Relaxed surfaces of Mg5VO6 (C2/m)

Miller indices refer to the conventional cell with roughly a = 5.2 Å, b = 9.1 Å, c = 5.2 Å, beta = 109.5°. A slab's termination, or an adsorbate's site, needn't be the most stable one. Unless it was free, the lattice is the bulk crystal's, which may come from another functional.

A (131) slab (50 Mg, 60 O and 10 V atoms), relaxed in r2SCAN+U:
120
Lattice="6.6877 0 0 1.3434 16.0482 0 0 0 23.0904" pbc="T T F"
O 3.97 1.315 7.314
V 6.017 2.006 7.294
O 1.373 2.692 7.304
O 5.336 4.057 7.315
O 2.666 5.354 7.315
O 6.689 6.683 7.261
O 4.032 7.981 7.318
O 1.298 9.34 7.314
V 3.345 10.03 7.294
O 5.389 10.716 7.304
O 2.664 12.081 7.315
O 6.681 13.378 7.315
O 4.017 14.707 7.261
O 1.36 16.005 7.318
Mg 2.003 0.664 7.352
Mg 3.342 3.35 7.351
Mg 0.671 4.686 7.351
Mg 4.677 6.016 7.356
Mg 2.004 7.348 7.355
Mg 6.018 8.688 7.352
Mg 7.357 11.374 7.351
Mg 4.687 12.71 7.351
Mg 2.005 14.04 7.356
Mg 6.02 15.372 7.355
Mg 6.686 0.001 9.424
O 1.989 0.706 9.442
Mg 4.01 1.338 9.422
O 6.01 2.01 9.43
Mg 1.334 2.675 9.424
O 3.348 3.342 9.405
Mg 5.348 4.012 9.427
O 0.682 4.645 9.441
Mg 2.671 5.348 9.43
O 4.646 6 9.449
V 6.684 6.686 9.429
O 2.035 7.369 9.435
Mg 4.014 8.025 9.424
O 6.004 8.73 9.442
Mg 1.337 9.362 9.422
O 3.337 10.034 9.43
Mg 5.35 10.699 9.424
O 7.363 11.366 9.405
Mg 2.676 12.036 9.427
O 4.698 12.669 9.441
Mg 6.686 13.373 9.43
O 1.974 14.025 9.449
V 4.012 14.711 9.429
O 6.05 15.393 9.435
O 0 0.001 11.508
Mg 2.002 0.67 11.546
O 4.026 1.302 11.54
Mg 6.012 2.006 11.543
O 1.298 2.663 11.549
V 3.34 3.344 11.545
O 5.382 4.026 11.541
Mg 0.669 4.682 11.547
Mg 4.679 6.018 11.545
Mg 2.004 7.356 11.545
O 4.015 8.025 11.508
Mg 6.017 8.694 11.546
O 1.354 9.326 11.54
Mg 3.34 10.03 11.543
O 5.313 10.687 11.549
V 7.356 11.368 11.545
O 2.71 12.05 11.541
Mg 4.684 12.706 11.547
Mg 2.006 14.043 11.545
Mg 6.02 15.38 11.545
O 2.654 5.386 11.551
O 6.68 6.687 11.582
O 6.67 13.41 11.551
O 4.008 14.711 11.582
O 2.034 0.688 13.642
O 5.998 2.043 13.649
O 4.692 5.982 13.649
O 6.049 8.712 13.642
O 3.326 10.067 13.649
O 2.019 14.006 13.649
V 6.683 0.002 13.662
Mg 4.01 1.34 13.66
Mg 1.332 2.676 13.663
O 3.333 3.347 13.686
Mg 5.346 4.013 13.667
O 0.671 4.678 13.661
Mg 2.671 5.35 13.669
Mg 6.682 6.687 13.666
O 1.973 7.343 13.655
V 4.011 8.026 13.662
Mg 1.337 9.364 13.66
Mg 5.348 10.7 13.663
O 7.348 11.371 13.686
Mg 2.674 12.038 13.667
O 4.686 12.702 13.661
Mg 6.686 13.374 13.669
Mg 4.01 14.711 13.666
O 5.989 15.367 13.655
Mg 2.003 0.672 15.734
Mg 6.009 2.002 15.739
Mg 3.338 3.338 15.74
Mg 4.678 6.024 15.739
Mg 2.004 7.365 15.736
Mg 6.019 8.696 15.734
Mg 3.337 10.026 15.739
Mg 7.354 11.362 15.74
Mg 2.005 14.048 15.739
Mg 6.019 15.389 15.736
O 6.678 0.005 15.83
O 4.015 1.334 15.776
O 1.344 2.631 15.775
O 5.307 3.996 15.787
V 0.664 4.682 15.797
O 2.71 5.373 15.777
O 6.664 6.732 15.773
O 4.006 8.029 15.83
O 1.343 9.359 15.776
O 5.36 10.655 15.775
O 2.635 12.02 15.787
V 4.679 12.707 15.797
O 6.726 13.397 15.777
O 3.992 14.756 15.773

A (10-1) slab (50 Mg, 60 O and 10 V atoms), relaxed in r2SCAN+U:
120
Lattice="8.9752 0 0 0 11.9619 0 0 0 23.0985" pbc="T T F"
O 0 0.001 7.332
O 2.96 0.029 7.308
O 6.015 0.029 7.308
O 0 2.993 7.263
O 2.956 2.964 7.321
O 6.019 2.964 7.321
V 4.488 4.487 7.297
O 0 5.982 7.332
O 2.96 6.01 7.308
O 6.015 6.01 7.308
O 2.956 8.945 7.321
O 6.019 8.945 7.321
O 0 8.974 7.263
V 4.488 10.468 7.297
Mg 1.487 1.495 7.361
Mg 4.488 1.496 7.351
Mg 7.488 1.495 7.361
Mg 1.492 4.489 7.359
Mg 7.483 4.489 7.359
Mg 1.487 7.476 7.361
Mg 4.488 7.477 7.351
Mg 7.488 7.476 7.361
Mg 1.492 10.47 7.359
Mg 7.483 10.47 7.359
Mg 0 0.001 9.434
Mg 2.996 0 9.429
Mg 5.979 0 9.429
O 4.488 1.494 9.404
V 0 2.991 9.434
Mg 2.99 2.991 9.429
Mg 5.985 2.991 9.429
O 1.523 4.508 9.439
O 4.488 4.487 9.44
O 7.452 4.508 9.439
Mg 0 5.982 9.434
Mg 2.996 5.981 9.429
Mg 5.979 5.981 9.429
O 4.488 7.475 9.404
V 0 8.972 9.434
Mg 2.99 8.972 9.429
Mg 5.985 8.972 9.429
O 1.523 10.489 9.439
O 4.488 10.468 9.44
O 7.452 10.489 9.439
O 1.522 1.474 9.454
O 7.453 1.474 9.454
O 1.522 7.455 9.454
O 7.453 7.455 9.454
Mg 1.499 1.495 11.549
V 4.488 1.495 11.549
Mg 7.476 1.495 11.549
O 2.97 3.017 11.543
O 6.005 3.017 11.543
Mg 1.492 4.485 11.549
Mg 4.488 4.485 11.549
Mg 7.483 4.485 11.549
O 0 5.978 11.511
Mg 1.499 7.476 11.549
V 4.488 7.476 11.549
Mg 7.476 7.476 11.549
O 2.97 8.998 11.543
O 6.005 8.998 11.543
Mg 1.492 10.466 11.549
Mg 4.488 10.466 11.549
Mg 7.483 10.466 11.549
O 0 11.959 11.511
O 0 2.992 11.588
O 2.97 5.953 11.555
O 6.005 5.953 11.555
O 0 8.973 11.588
O 2.97 11.934 11.555
O 6.005 11.934 11.555
O 1.522 1.515 13.645
O 7.453 1.515 13.645
O 1.522 7.496 13.645
O 7.453 7.496 13.645
O 4.488 1.495 13.695
Mg 0 2.988 13.664
Mg 2.996 2.989 13.67
Mg 5.979 2.989 13.67
O 1.523 4.462 13.66
O 4.488 4.483 13.658
O 7.452 4.462 13.66
V 0 5.979 13.665
Mg 2.99 5.979 13.67
Mg 5.985 5.979 13.67
O 4.488 7.476 13.695
Mg 0 8.969 13.664
Mg 2.996 8.97 13.67
Mg 5.979 8.97 13.67
O 1.523 10.443 13.66
O 7.452 10.443 13.66
O 4.488 10.464 13.658
V 0 11.96 13.665
Mg 2.99 11.96 13.67
Mg 5.985 11.96 13.67
Mg 1.487 1.494 15.738
Mg 4.488 1.493 15.747
Mg 7.488 1.494 15.738
Mg 1.492 4.481 15.739
Mg 7.483 4.481 15.739
Mg 1.487 7.475 15.738
Mg 4.488 7.474 15.747
Mg 7.488 7.475 15.738
Mg 1.492 10.462 15.739
Mg 7.483 10.462 15.739
O 2.956 0.025 15.778
O 6.019 0.025 15.778
O 0 2.988 15.767
O 2.96 2.96 15.791
O 6.015 2.96 15.791
V 4.488 4.483 15.801
O 0 5.977 15.835
O 2.956 6.006 15.778
O 6.019 6.006 15.778
O 2.96 8.941 15.791
O 6.015 8.941 15.791
O 0 8.969 15.767
V 4.488 10.464 15.801
O 0 11.958 15.835
